Relaxed structures from a DFT study of interstitial H in amorphous In-Ga-Zn oxide (In:Ga:Zn = 5:1:6)

They can include metastable forms and reference structures, such as a clean host or a free molecule. Learned potentials proposed many of the starting structures, and made any amorphous part.

A periodic cell (Ga6HIn30O90Zn36, charge -1), relaxed in r2SCAN:
163
Lattice="12.7773 0 0 0 12.7773 0 0 0 12.7773" pbc="T T T"
O 12.564 4.024 0.138
In 2.037 4.657 0.081
Zn 5.141 8.615 0.1
O 1.124 6.562 0.159
O 7.656 0.245 0.306
Zn 4.251 12.042 0.311
H 6.615 4.757 0.445
Zn 9.076 11.66 0.648
In 1.032 8.583 0.652
O 4.158 4.102 0.799
In 8.451 5.126 0.829
O 9.234 9.79 0.811
O 7.947 7.123 0.888
Zn 5.07 2.416 1.082
O 10.11 1.966 1.365
O 10.505 5.51 1.4
O 2.587 12.588 1.361
Zn 11.793 12.697 1.473
O 12.574 10.793 1.684
O 6.769 2.323 1.822
In 11.008 9.385 1.818
In 1.983 1.902 1.869
In 11.472 3.383 1.853
O 5.547 8.749 1.984
O 5.4 11.954 1.976
Zn 6.855 0.434 2.114
O 1.969 4.18 2.206
O 12.734 1.588 2.252
O 10.105 12.152 2.278
In 6.472 6.89 2.41
O 1.925 8.881 2.491
Ga 3.754 4.724 2.551
O 4.454 6.377 2.567
O 12.233 7.638 2.74
O 3.879 1.857 2.776
O 7.581 5.043 2.765
Zn 3.748 8.249 2.784
Zn 5.949 10.338 3.036
Ga 11.152 6.185 3.063
Zn 1.129 10.71 3.063
Zn 9.751 1.171 3.235
Zn 7.503 3.162 3.323
In 3.694 12.367 3.265
O 11.983 4.582 3.44
O 7.999 0.251 3.717
O 10.203 9.551 3.752
O 4.068 10.333 3.764
Zn 9.064 11.281 3.786
O 9.378 3.041 3.855
Zn 1.036 4.303 3.952
O 1.575 12.417 4.081
Zn 0.061 1.055 4.17
O 7.433 10.176 4.249
O 3.891 4.207 4.32
O 9.91 6.643 4.32
Zn 8.693 8.434 4.32
O 7.175 7.203 4.369
In 0.942 7.832 4.405
Zn 8.35 5.5 4.47
Ga 4.479 2.413 4.552
O 1.336 2.483 4.554
O 4.953 0.47 4.74
O 3.167 7.657 4.676
O 0.619 9.963 4.825
O 11.074 0.998 4.902
O 6.319 2.765 4.913
O 1.378 5.784 5.167
In 7.008 0.782 5.442
In 11.325 9.784 5.54
In 3.698 9.441 5.59
In 10.078 3.126 5.785
In 3.482 5.771 5.796
O 9.55 11.163 5.829
O 12.12 7.896 5.903
Zn 10.737 6.569 6.134
In 1.219 11.64 6.104
Ga 1.945 2.272 6.247
O 8.389 4.646 6.221
O 3.756 2.185 6.311
O 11.265 4.712 6.421
O 5.518 5.675 6.42
O 8.556 8.444 6.404
In 7.57 10.37 6.415
Zn 6.549 3.947 6.46
In 6.751 7.279 6.459
O 3.177 11.211 6.46
Zn 4.351 12.71 6.509
O 8.542 1.509 6.641
In 10.433 0.035 6.74
Zn 0.3 5.228 6.693
O 5.505 8.988 6.684
O 6.42 12.07 6.855
O 12.068 11.269 6.953
O 1.261 0.769 7.127
O 2.497 8.345 7.209
O 1.082 3.5 7.308
O 10.793 2.043 7.53
O 3.366 4.97 7.758
Zn 8.856 5.323 8.019
O 10.232 6.754 8.053
O 6.057 3.392 8.247
Zn 4.463 2.367 8.279
O 4.328 0.382 8.42
In 12.546 2.346 8.418
O 0.727 6.144 8.431
In 4.212 8.634 8.393
O 7.49 6.771 8.511
O 7.979 10.134 8.51
Zn 5.144 5.145 8.613
Ga 1.321 7.916 8.581
In 8.952 8.287 8.635
In 8.843 1.834 8.727
Zn 12.598 10.477 8.736
Zn 5.759 11.873 8.708
O 1.639 11.016 8.934
O 9.771 12.736 8.856
In 2.249 0.24 9.069
O 9.003 3.85 9.233
In 1.974 4.387 9.18
Zn 11.754 6.549 9.237
O 12.457 8.521 9.244
O 4.816 6.957 9.331
O 4.66 10.362 9.386
O 2.91 2.362 9.537
O 0.305 0.906 9.809
O 0.081 3.716 9.968
O 2.541 8.339 9.95
In 9 11.103 10.045
O 11.277 10.797 10.09
Zn 6.513 6.968 10.296
O 6.833 11.864 10.423
Zn 7.444 3.811 10.55
O 7.637 1.804 10.621
Zn 10.431 4.078 10.648
O 6.093 5.081 10.645
O 9.406 8.935 10.632
In 2.816 10.377 10.649
In 11.403 12.769 10.657
O 10.956 5.908 10.848
Zn 3.413 6.842 10.822
Zn 5.945 10.171 10.859
O 10.781 2.116 10.953
O 2.757 5.046 10.962
Zn 11.392 9.079 11.002
O 2.719 12.513 11.171
Zn 3.349 1.65 11.325
O 6.68 8.523 11.44
Ga 6.628 0.532 11.56
In 0.121 2.349 11.608
O 9.629 12.353 11.669
O 8.9 3.869 12.044
O 1.392 10.12 12.137
O 4.451 10.342 12.176
O 5.005 1.101 12.273
In 9.158 1.742 12.34
Zn 5.3 5.324 12.449
Zn 8.419 8.514 12.397
O 12.539 0.339 12.471
O 4.318 6.966 12.482
O 2.039 2.45 12.564
In 11.885 6.128 12.652
Zn 1.341 11.976 12.683
O 11.742 8.332 12.761

A periodic cell (Ga6HIn30O90Zn36, charge -1), relaxed in HSE06:
163
Lattice="12.7773 0 0 0 12.7773 0 0 0 12.7773" pbc="T T T"
O 12.574 4.02 0.11
In 2.036 4.643 0.074
Zn 5.16 8.616 0.104
O 1.126 6.546 0.175
O 7.677 0.265 0.305
Zn 4.275 12.034 0.327
H 6.612 4.742 0.514
In 1.055 8.566 0.633
Zn 9.104 11.662 0.637
O 4.147 4.091 0.796
In 8.456 5.132 0.833
O 9.276 9.787 0.8
O 7.926 7.115 0.884
Zn 5.066 2.407 1.077
O 10.072 2.043 1.391
O 10.513 5.532 1.372
O 2.604 12.588 1.362
Zn 11.819 12.674 1.483
O 12.566 10.787 1.701
In 11.509 3.384 1.812
In 11.03 9.368 1.82
In 1.988 1.889 1.851
O 6.734 2.307 1.866
O 5.538 8.727 2
O 5.409 11.948 1.994
Zn 6.871 0.425 2.127
O 12.745 1.589 2.236
O 1.967 4.164 2.192
O 10.101 12.191 2.263
In 6.471 6.873 2.417
Ga 3.747 4.705 2.546
O 1.923 8.856 2.473
O 4.464 6.349 2.58
O 12.225 7.634 2.747
O 3.856 1.85 2.787
O 7.607 5.046 2.77
Zn 3.741 8.215 2.791
Ga 11.145 6.179 3.047
Zn 5.933 10.317 3.056
Zn 1.151 10.688 3.053
Zn 9.752 1.194 3.255
Zn 7.488 3.171 3.337
In 3.705 12.37 3.269
O 11.976 4.577 3.398
O 8.001 0.251 3.743
O 10.216 9.564 3.744
O 4.055 10.34 3.784
Zn 9.081 11.293 3.783
O 9.34 3.029 3.93
Zn 1.023 4.298 3.938
O 1.581 12.412 4.069
Zn 0.061 1.063 4.158
O 3.878 4.199 4.317
O 9.914 6.651 4.306
Zn 8.694 8.446 4.324
O 7.445 10.181 4.25
O 7.174 7.204 4.365
In 0.924 7.826 4.403
Zn 8.36 5.514 4.478
Ga 4.469 2.407 4.558
O 1.314 2.489 4.57
O 4.953 0.473 4.744
O 3.136 7.657 4.686
O 0.63 9.956 4.816
O 11.084 0.958 4.899
O 6.301 2.763 4.936
O 1.362 5.781 5.156
In 7.011 0.798 5.453
In 11.345 9.8 5.518
In 3.672 9.434 5.596
In 10.043 3.153 5.83
In 3.462 5.764 5.779
O 9.574 11.162 5.832
O 12.106 7.914 5.886
Zn 10.732 6.585 6.131
In 1.215 11.651 6.073
O 8.371 4.667 6.239
O 3.737 2.182 6.304
Ga 1.933 2.267 6.25
O 11.257 4.728 6.402
O 5.492 5.702 6.405
In 6.723 7.301 6.441
O 8.519 8.453 6.404
In 7.603 10.393 6.401
Zn 6.527 3.969 6.463
O 3.151 11.203 6.452
Zn 4.349 12.681 6.501
In 10.443 0.04 6.731
O 8.531 1.508 6.677
Zn 0.3 5.217 6.698
O 5.462 8.975 6.685
O 6.429 12.064 6.841
O 12.085 11.267 6.936
O 1.262 0.759 7.126
O 2.49 8.357 7.231
O 1.07 3.486 7.315
O 10.805 2.047 7.519
O 3.324 4.994 7.739
Zn 8.83 5.342 8.036
O 10.208 6.776 8.052
O 6.011 3.426 8.247
Zn 4.45 2.352 8.263
O 4.324 0.369 8.408
In 12.553 2.322 8.415
O 0.716 6.143 8.436
In 4.201 8.625 8.399
O 7.47 6.796 8.501
O 8.016 10.162 8.489
Zn 5.111 5.168 8.581
Ga 1.326 7.906 8.598
In 8.925 8.298 8.625
In 8.876 1.829 8.744
Zn 12.61 10.483 8.731
Zn 5.758 11.863 8.702
O 9.803 12.744 8.848
O 1.649 11.017 8.965
In 2.251 0.23 9.064
O 9.007 3.845 9.229
In 1.964 4.379 9.173
Zn 11.738 6.57 9.223
O 12.466 8.526 9.245
O 4.805 6.956 9.335
O 4.666 10.343 9.385
O 2.904 2.35 9.53
O 0.298 0.892 9.804
O 0.09 3.683 9.954
O 2.543 8.336 9.963
In 9.027 11.111 10.025
O 11.292 10.811 10.093
Zn 6.5 6.968 10.3
O 6.846 11.868 10.416
Zn 7.444 3.806 10.55
O 7.659 1.801 10.618
O 9.406 8.948 10.608
Zn 10.419 4.08 10.662
O 6.115 5.091 10.68
In 2.829 10.374 10.652
In 11.409 12.769 10.673
O 10.984 5.9 10.847
Zn 3.414 6.831 10.833
Zn 5.95 10.181 10.859
O 10.788 2.114 10.98
O 2.719 5.047 10.955
Zn 11.386 9.083 10.994
O 2.725 12.51 11.157
Zn 3.356 1.635 11.318
O 6.691 8.534 11.438
Ga 6.655 0.531 11.556
In 0.134 2.34 11.591
O 9.627 12.357 11.651
O 8.891 3.872 12.054
O 1.439 10.114 12.162
O 4.466 10.345 12.174
O 5.025 1.091 12.262
In 9.17 1.754 12.356
Zn 8.419 8.522 12.405
O 12.548 0.337 12.468
Zn 5.311 5.325 12.468
O 4.328 6.97 12.485
O 2.038 2.439 12.558
In 11.898 6.134 12.642
Zn 1.366 11.984 12.665
O 11.772 8.333 12.755

A periodic cell (Ga6HIn30O90Zn36, charge -1), relaxed in r2SCAN:
163
Lattice="12.7773 0 0 0 12.7773 0 0 0 12.7773" pbc="T T T"
O 12.56 4.056 0.013
In 1.896 4.703 0.075
O 1.116 6.668 0.096
Zn 5.162 8.49 0.102
O 7.71 0.338 0.439
Zn 4.285 11.991 0.367
In 8.447 5.264 0.515
In 0.967 8.709 0.683
Zn 9.046 11.669 0.715
O 9.154 9.792 0.84
O 7.834 7.163 0.886
O 4.633 3.967 1.104
O 10.489 5.71 1.301
O 10.237 1.688 1.422
Zn 5.335 2.225 1.419
O 2.61 12.54 1.392
Zn 11.765 0.018 1.478
In 11.274 3.451 1.586
O 12.607 10.81 1.627
In 2.03 1.872 1.818
In 10.963 9.516 1.833
O 5.504 8.716 1.995
O 2.07 4.193 2.118
O 5.455 11.943 2.06
Zn 6.831 0.547 2.234
O 0.004 1.647 2.204
O 10.157 11.978 2.332
O 7.425 4.846 2.383
In 6.386 6.812 2.385
O 1.926 8.968 2.493
Ga 3.828 4.702 2.587
O 12.256 7.695 2.706
O 4.379 6.404 2.762
O 3.849 1.778 2.866
Zn 3.724 8.326 2.861
Zn 7.263 2.961 2.994
Ga 11.187 6.223 2.968
Zn 5.964 10.295 3.048
Zn 1.098 10.772 3.07
O 11.95 4.55 3.205
Zn 9.725 1.151 3.276
In 3.705 12.328 3.332
O 8.025 0.194 3.773
O 9.118 3.14 3.833
Zn 0.97 4.285 3.816
O 10.185 9.468 3.78
Zn 9.035 11.191 3.809
O 4.119 10.307 3.881
Zn 0.017 1.16 4.114
Zn 8.437 5.187 4.149
O 1.545 12.458 4.09
O 9.888 6.512 4.215
O 7.25 6.966 4.276
Zn 8.707 8.285 4.258
O 7.435 10.048 4.261
O 3.838 4.162 4.353
In 0.886 7.877 4.37
Ga 4.465 2.39 4.615
O 1.318 2.527 4.558
O 3.062 7.738 4.734
O 4.959 0.462 4.824
O 0.557 10 4.83
O 10.999 1.103 4.879
O 6.308 2.763 4.902
O 1.288 5.782 5.043
In 7.023 0.79 5.495
In 11.296 9.775 5.571
In 3.395 5.815 5.668
In 3.729 9.434 5.742
In 9.986 3.099 5.769
O 9.534 11.141 5.841
O 12.057 7.867 5.873
Zn 10.645 6.537 6.064
In 1.192 11.693 6.086
Ga 1.947 2.317 6.241
O 8.347 4.738 6.196
O 11.215 4.682 6.322
O 3.759 2.226 6.383
Zn 6.583 3.938 6.426
O 5.457 5.652 6.358
In 6.859 7.123 6.353
O 8.575 8.367 6.375
In 7.549 10.28 6.41
O 3.14 11.247 6.475
Zn 0.245 5.242 6.61
Zn 4.381 12.68 6.584
In 10.384 0.032 6.742
O 8.522 1.572 6.717
O 5.568 8.836 6.737
O 6.443 12.014 6.868
O 12.056 11.304 6.964
O 1.267 0.812 7.143
O 1.036 3.538 7.268
O 2.671 8.315 7.35
O 10.814 2.019 7.528
O 3.212 5.133 7.666
Zn 8.865 5.273 8.041
O 10.211 6.736 8.019
Zn 4.454 2.38 8.328
O 6.007 3.551 8.328
Zn 5.012 5.27 8.302
In 12.603 2.262 8.37
O 0.698 6.168 8.385
O 4.419 0.396 8.483
O 7.458 6.701 8.538
In 4.414 8.434 8.542
O 7.961 10.093 8.508
Ga 1.419 7.89 8.645
In 8.904 8.234 8.642
Zn 12.65 10.487 8.727
Zn 5.823 11.827 8.744
O 9.744 12.676 8.843
In 9.057 1.851 8.898
O 1.679 11.037 8.97
In 2.308 0.262 9.126
In 1.889 4.423 9.116
Zn 11.743 6.598 9.184
O 8.886 3.871 9.339
O 12.551 8.535 9.264
O 4.725 10.286 9.39
O 2.84 2.389 9.477
O 4.925 6.711 9.575
O 0.325 0.863 9.816
O 0.038 3.677 9.915
O 2.659 8.275 10.028
O 11.272 10.779 10.043
In 8.995 11.066 10.047
Zn 6.907 3.665 10.214
Zn 6.682 6.804 10.454
O 6.863 11.857 10.508
O 9.399 8.916 10.627
In 2.865 10.381 10.648
O 7.636 1.833 10.741
O 10.693 2.029 10.749
H 4.205 3.994 10.663
Zn 10.389 4.09 10.698
In 11.427 12.717 10.672
O 10.932 5.941 10.791
Zn 5.947 10.184 10.938
O 4.946 3.477 11.038
O 2.673 5.028 10.95
Zn 3.407 6.808 11.007
Zn 11.403 9.095 10.978
O 2.83 12.566 11.186
Zn 3.591 1.821 11.358
O 6.656 8.503 11.438
In 0.215 2.328 11.53
O 7.078 5.196 11.522
Ga 6.658 0.527 11.663
O 9.637 12.302 11.703
O 1.379 10.168 12.08
O 4.441 10.263 12.229
In 9.243 1.672 12.334
Zn 5.302 5.003 12.407
Zn 8.376 8.557 12.402
O 12.562 0.386 12.451
O 5.07 0.998 12.476
O 2.114 2.504 12.54
O 9.55 3.739 12.52
In 11.868 6.246 12.578
O 4.446 6.732 12.586
Zn 1.397 12.024 12.649
O 11.707 8.423 12.755

A periodic cell (Ga6HIn30O90Zn36, charge -1), relaxed in HSE06:
163
Lattice="12.7773 0 0 0 12.7773 0 0 0 12.7773" pbc="T T T"
O 12.552 4.043 0.002
In 1.871 4.689 0.062
O 1.1 6.646 0.102
Zn 5.183 8.494 0.108
O 7.729 0.338 0.433
Zn 4.306 11.984 0.385
In 8.428 5.261 0.528
In 0.984 8.685 0.663
Zn 9.086 11.671 0.708
O 9.206 9.79 0.837
O 7.826 7.155 0.892
O 4.653 3.967 1.112
O 10.49 5.705 1.286
O 10.242 1.726 1.418
Zn 5.339 2.218 1.413
O 2.622 12.543 1.395
Zn 11.781 0.009 1.483
In 11.303 3.449 1.583
O 12.584 10.81 1.649
In 2.038 1.864 1.805
In 10.989 9.479 1.841
O 5.504 8.708 2.008
O 2.08 4.191 2.098
O 5.455 11.938 2.081
Zn 6.849 0.526 2.239
O 0.023 1.642 2.203
O 10.145 12.031 2.34
O 7.432 4.859 2.397
In 6.394 6.816 2.405
O 1.913 8.935 2.476
Ga 3.833 4.699 2.578
O 4.392 6.397 2.744
O 12.24 7.687 2.714
O 3.834 1.776 2.874
Zn 3.716 8.305 2.86
Zn 7.27 2.969 3.015
Ga 11.174 6.213 2.958
Zn 5.947 10.283 3.074
Zn 1.106 10.749 3.064
O 11.961 4.556 3.18
Zn 9.729 1.164 3.283
In 3.711 12.334 3.336
O 8.025 0.204 3.8
Zn 0.979 4.284 3.803
O 10.197 9.482 3.777
Zn 9.05 11.204 3.811
O 9.118 3.136 3.863
O 4.095 10.309 3.887
Zn 0.023 1.169 4.114
O 1.549 12.446 4.087
Zn 8.435 5.195 4.172
O 9.885 6.517 4.206
O 3.838 4.168 4.344
O 7.245 6.978 4.29
Zn 8.711 8.298 4.277
O 7.444 10.062 4.271
In 0.874 7.864 4.371
Ga 4.458 2.39 4.617
O 1.307 2.536 4.576
O 3.046 7.722 4.739
O 4.952 0.464 4.831
O 0.574 9.984 4.827
O 11.008 1.105 4.894
O 6.295 2.759 4.926
O 1.284 5.778 5.042
In 7.021 0.803 5.503
In 11.319 9.787 5.553
In 3.385 5.8 5.664
In 3.701 9.42 5.734
In 9.981 3.098 5.785
O 9.565 11.143 5.847
O 12.044 7.877 5.856
Zn 10.646 6.536 6.06
In 1.196 11.696 6.068
Ga 1.939 2.311 6.25
O 8.35 4.717 6.205
O 11.216 4.682 6.303
O 3.746 2.24 6.373
Zn 6.571 3.956 6.434
O 5.447 5.672 6.353
In 6.817 7.165 6.351
O 8.537 8.378 6.38
In 7.587 10.312 6.405
O 3.124 11.225 6.472
Zn 0.249 5.221 6.616
Zn 4.381 12.643 6.576
In 10.396 0.04 6.739
O 8.53 1.559 6.728
O 5.521 8.837 6.739
O 12.075 11.302 6.946
O 6.454 12.016 6.862
O 1.272 0.8 7.142
O 1.03 3.522 7.282
O 2.647 8.327 7.357
O 10.822 2.022 7.533
O 3.195 5.133 7.657
Zn 8.839 5.287 8.042
O 10.191 6.749 8.016
Zn 4.444 2.371 8.309
O 5.985 3.567 8.336
Zn 4.995 5.285 8.293
In 12.603 2.254 8.379
O 0.695 6.162 8.395
O 4.409 0.386 8.465
O 7.446 6.721 8.534
In 4.38 8.453 8.536
O 7.997 10.11 8.491
In 8.886 8.239 8.636
Ga 1.409 7.883 8.652
Zn 12.66 10.497 8.727
Zn 5.82 11.829 8.745
O 9.76 12.687 8.837
In 9.066 1.85 8.893
O 1.688 11.043 8.998
In 2.306 0.261 9.126
In 1.89 4.413 9.117
Zn 11.73 6.606 9.17
O 8.883 3.86 9.324
O 12.546 8.538 9.255
O 4.723 10.281 9.395
O 2.841 2.379 9.471
O 4.914 6.739 9.553
O 0.317 0.855 9.812
O 0.068 3.653 9.915
O 2.645 8.281 10.029
O 11.287 10.797 10.049
In 9.017 11.075 10.03
Zn 6.9 3.656 10.223
Zn 6.658 6.815 10.461
O 6.877 11.854 10.5
O 9.402 8.929 10.605
O 7.65 1.825 10.733
H 4.191 3.974 10.671
Zn 10.342 4.1 10.71
In 2.872 10.384 10.656
In 11.427 12.726 10.681
O 10.703 2.032 10.773
O 10.951 5.933 10.789
Zn 5.949 10.187 10.933
O 4.932 3.467 11.047
O 2.663 5.021 10.952
Zn 3.404 6.801 10.989
Zn 11.395 9.099 10.968
O 2.827 12.569 11.176
Zn 3.592 1.807 11.36
O 6.677 8.517 11.445
In 0.211 2.318 11.524
O 7.063 5.2 11.521
Ga 6.683 0.519 11.66
O 9.637 12.306 11.687
O 1.42 10.162 12.111
O 4.453 10.268 12.225
In 9.248 1.679 12.339
O 12.568 0.384 12.446
Zn 5.285 5.006 12.403
Zn 8.386 8.563 12.416
O 5.09 0.977 12.464
O 2.103 2.497 12.54
O 9.496 3.745 12.506
In 11.861 6.244 12.572
O 4.454 6.748 12.559
Zn 1.415 12.033 12.639
O 11.731 8.416 12.747

A periodic cell (Ga6In30O90Zn36), relaxed in r2SCAN:
162
Lattice="12.7773 0 0 0 12.7773 0 0 0 12.7773" pbc="T T T"
O 12.502 4.035 0.046
O 0.994 6.631 0.036
O 11.595 8.354 0.017
In 1.785 4.739 0.116
Zn 5.093 8.433 0.187
Zn 4.023 11.956 0.175
O 7.659 0.495 0.401
Zn 5.071 2.383 0.379
In 8.436 5.255 0.566
Zn 9.02 11.755 0.73
In 0.901 8.58 0.752
O 9.091 9.871 0.877
O 7.9 7.167 0.998
O 5.118 3.965 1.305
O 10.297 1.708 1.353
O 10.489 5.626 1.366
O 2.454 12.477 1.41
Zn 11.716 0.087 1.5
In 11.341 3.425 1.741
O 12.438 10.928 1.714
In 2.064 1.826 1.763
In 10.917 9.468 1.791
O 5.259 11.853 1.921
Zn 6.643 0.275 2.032
O 2.254 4.167 2.065
O 5.549 8.714 2.075
O 0.033 1.692 2.224
O 9.946 12.136 2.436
O 7.528 4.809 2.515
In 6.441 6.804 2.462
O 1.919 8.974 2.499
Ga 4 4.628 2.599
O 12.27 7.758 2.684
O 4.452 6.367 2.836
O 3.847 1.727 2.861
Zn 3.743 8.338 2.892
Ga 11.3 6.219 2.955
Zn 5.895 10.344 3.076
Zn 1.048 10.812 3.057
Zn 9.733 1.215 3.241
O 12.198 4.639 3.166
In 3.636 12.331 3.308
O 7.699 1.084 3.361
Zn 7.47 3.06 3.362
O 9.47 3.262 3.78
Zn 1.191 4.27 3.806
O 10.144 9.46 3.76
Zn 9.079 11.16 3.818
O 4.066 10.313 3.879
Zn 0.063 1.151 4.13
O 1.521 12.458 4.136
Zn 8.563 5.217 4.223
O 10.043 6.47 4.262
O 7.342 7.054 4.315
O 3.824 4.127 4.373
In 0.936 7.914 4.383
Zn 8.938 8.125 4.355
O 7.234 10.96 4.355
Ga 4.45 2.338 4.59
O 1.357 2.518 4.586
O 3.112 7.769 4.743
O 4.954 0.411 4.799
O 0.57 10.021 4.831
O 11.029 1.077 4.865
O 6.28 2.752 4.95
O 1.355 5.821 5.013
In 7.006 0.632 5.349
In 3.458 5.838 5.633
In 11.328 9.803 5.567
In 10.095 3.058 5.776
In 3.713 9.486 5.76
O 9.572 11.138 5.806
O 12.091 7.901 5.863
Zn 10.789 6.504 6.117
O 8.388 4.63 6.172
In 1.202 11.706 6.152
Ga 1.968 2.275 6.271
O 8.535 8.47 6.32
O 3.783 2.153 6.381
O 11.273 4.657 6.377
O 5.501 5.659 6.36
In 6.828 7.201 6.378
In 7.55 10.377 6.445
Zn 6.58 3.924 6.461
Zn 0.312 5.206 6.526
O 3.156 11.289 6.506
O 8.568 1.43 6.555
Zn 4.379 12.731 6.619
In 10.41 0.025 6.735
O 5.543 8.879 6.748
O 12.05 11.3 6.981
O 6.416 12.077 6.965
O 1.246 0.815 7.191
O 1.061 3.54 7.246
O 2.613 8.385 7.338
O 10.821 2.01 7.549
O 3.209 5.272 7.662
Zn 8.842 5.276 8
O 10.187 6.745 7.986
Zn 4.491 2.332 8.302
Zn 5.006 5.261 8.323
O 0.642 6.187 8.319
In 12.639 2.251 8.379
O 5.984 3.556 8.371
O 7.465 6.74 8.494
In 4.351 8.413 8.538
O 8.016 10.096 8.492
O 4.376 0.381 8.57
Ga 1.356 7.9 8.6
In 8.934 8.254 8.652
In 8.994 1.814 8.806
Zn 12.606 10.493 8.751
Zn 5.739 11.765 8.791
O 9.756 12.664 8.851
In 1.842 4.511 9.044
O 1.64 11.012 8.962
Zn 11.713 6.585 9.17
In 2.342 0.224 9.312
O 2.795 2.464 9.32
O 8.832 3.84 9.266
O 12.496 8.528 9.264
O 4.658 10.234 9.431
O 4.942 6.719 9.592
O 0.348 0.871 9.86
O 0.064 3.692 9.907
O 2.595 8.152 10.014
O 11.25 10.781 10.091
In 8.983 11.051 10.077
Zn 6.945 3.666 10.296
Zn 6.723 6.866 10.423
O 6.865 11.723 10.522
O 7.677 1.754 10.623
Zn 10.299 4.076 10.635
O 10.723 2.057 10.74
O 10.862 5.915 10.739
O 9.375 8.911 10.663
In 2.701 10.215 10.684
In 11.396 12.74 10.654
Zn 3.456 2.928 11.045
O 2.658 4.909 10.972
Zn 3.428 6.707 10.981
Zn 11.42 9.102 11.021
Zn 5.818 10.13 11.014
O 2.688 12.27 11.296
O 5.252 3.406 11.39
Ga 6.684 0.47 11.54
In 0.156 2.341 11.545
O 7.147 5.315 11.514
O 6.613 8.48 11.534
O 9.601 12.33 11.726
O 1.139 10.013 12.091
O 5.059 0.748 12.306
In 9.257 1.707 12.289
O 4.281 10.094 12.257
O 9.423 3.761 12.423
Zn 5.364 5.113 12.402
O 12.501 0.395 12.46
O 2.13 2.565 12.504
In 11.743 6.175 12.545
Zn 8.337 8.579 12.457
O 4.315 6.686 12.664
Zn 1.211 11.887 12.676
